Relaxed crystal structures

SrPtSi3 (I4mm), relaxed in PBE:
{"group": "I4mm", "cell": {"a": 4.348, "c": 9.927}, "sites": [["Sr", "2a", 0, 0, 0], ["Pt", "2a", 0, 0, 0.6443], ["Si", "2a", 0, 0, 0.3965], ["Si", "4b", 0, 0.5, 0.2577]]}

SrNiSi3 (I4mm), relaxed in PBE:
{"group": "I4mm", "cell": {"a": 4.202, "c": 9.797}, "sites": [["Sr", "2a", 0, 0, 0], ["Ni", "2a", 0, 0, 0.6456], ["Si", "2a", 0, 0, 0.4033], ["Si", "4b", 0, 0.5, 0.2512]]}

SrIrSi3 (I4mm), relaxed in PBE:
{"group": "I4mm", "cell": {"a": 4.31, "c": 9.936}, "sites": [["Sr", "2a", 0, 0, 0], ["Ir", "2a", 0, 0, 0.6481], ["Si", "2a", 0, 0, 0.406], ["Si", "4b", 0, 0.5, 0.2562]]}

SrAuSi3 (I4mm), relaxed in PBE:
{"group": "I4mm", "cell": {"a": 4.45, "c": 9.966}, "sites": [["Sr", "2a", 0, 0, 0], ["Au", "2a", 0, 0, 0.6326], ["Si", "2a", 0, 0, 0.3781], ["Si", "4b", 0, 0.5, 0.2567]]}

SrAuAl2Si (I4mm), relaxed in PBE:
{"group": "I4mm", "cell": {"a": 4.3, "c": 11.154}, "sites": [["Sr", "2a", 0, 0, 0], ["Au", "2a", 0, 0, 0.6281], ["Si", "2a", 0, 0, 0.399], ["Al", "4b", 0, 0.5, 0.2574]]}

SrAuGa2Si (I4mm), relaxed in PBE:
{"group": "I4mm", "cell": {"a": 4.386, "c": 11.006}, "sites": [["Sr", "2a", 0, 0, 0], ["Au", "2a", 0, 0, 0.6171], ["Si", "2a", 0, 0, 0.3916], ["Ga", "4b", 0, 0.5, 0.2552]]}

SrPtAl2Si (I4mm), relaxed in PBE:
{"group": "I4mm", "cell": {"a": 4.255, "c": 10.994}, "sites": [["Sr", "2a", 0, 0, 0], ["Pt", "2a", 0, 0, 0.6341], ["Si", "2a", 0, 0, 0.4067], ["Al", "4b", 0, 0.5, 0.2564]]}

Sr2AuGaSi2 (Imm2), relaxed in PBE:
{"group": "Imm2", "cell": {"a": 4.244, "b": 9.377, "c": 7.481}, "sites": [["Sr", "4d", 0, 0.2533, 0.667], ["Au", "2a", 0, 0, -0.0014], ["Ga", "2b", 0, 0.5, 1.0063], ["Si", "2a", 0, 0, 0.332], ["Si", "2b", 0, 0.5, 0.3308]]}

SrCuAl2Si (I4mm), relaxed in PBE:
{"group": "I4mm", "cell": {"a": 4.188, "c": 10.993}, "sites": [["Sr", "2a", 0, 0, 0], ["Cu", "2a", 0, 0, 0.6226], ["Si", "2a", 0, 0, 0.3991], ["Al", "4b", 0, 0.5, 0.2496]]}

SrAgAl2Si (I4mm), relaxed in PBE:
{"group": "I4mm", "cell": {"a": 4.264, "c": 11.5}, "sites": [["Sr", "2a", 0, 0, 0], ["Ag", "2a", 0, 0, 0.6225], ["Si", "2a", 0, 0, 0.3954], ["Al", "4b", 0, 0.5, 0.2581]]}

SrZnAl2Si (I4mm), relaxed in PBE:
{"group": "I4mm", "cell": {"a": 4.326, "c": 10.858}, "sites": [["Sr", "2a", 0, 0, 0], ["Zn", "2a", 0, 0, 0.6188], ["Si", "2a", 0, 0, 0.3892], ["Al", "4b", 0, 0.5, 0.2511]]}

SrPdSi3 (I4mm), relaxed in PBE:
{"group": "I4mm", "cell": {"a": 4.331, "c": 10.057}, "sites": [["Sr", "2a", 0, 0, 0], ["Pd", "2a", 0, 0, 0.6413], ["Si", "2a", 0, 0, 0.3927], ["Si", "4b", 0, 0.5, 0.2568]]}

SrCuAl2Si (P4/nmm), relaxed in PBE:
{"group": "P4/nmm", "origin": 2, "cell": {"a": 4.227, "c": 10.908}, "sites": [["Sr", "2c", 0.25, 0.25, 0.2478], ["Al", "2a", 0.75, 0.25, 0], ["Al", "2b", 0.75, 0.25, 0.5], ["Cu", "2c", 0.25, 0.25, 0.8654], ["Si", "2c", 0.25, 0.25, 0.6381]]}
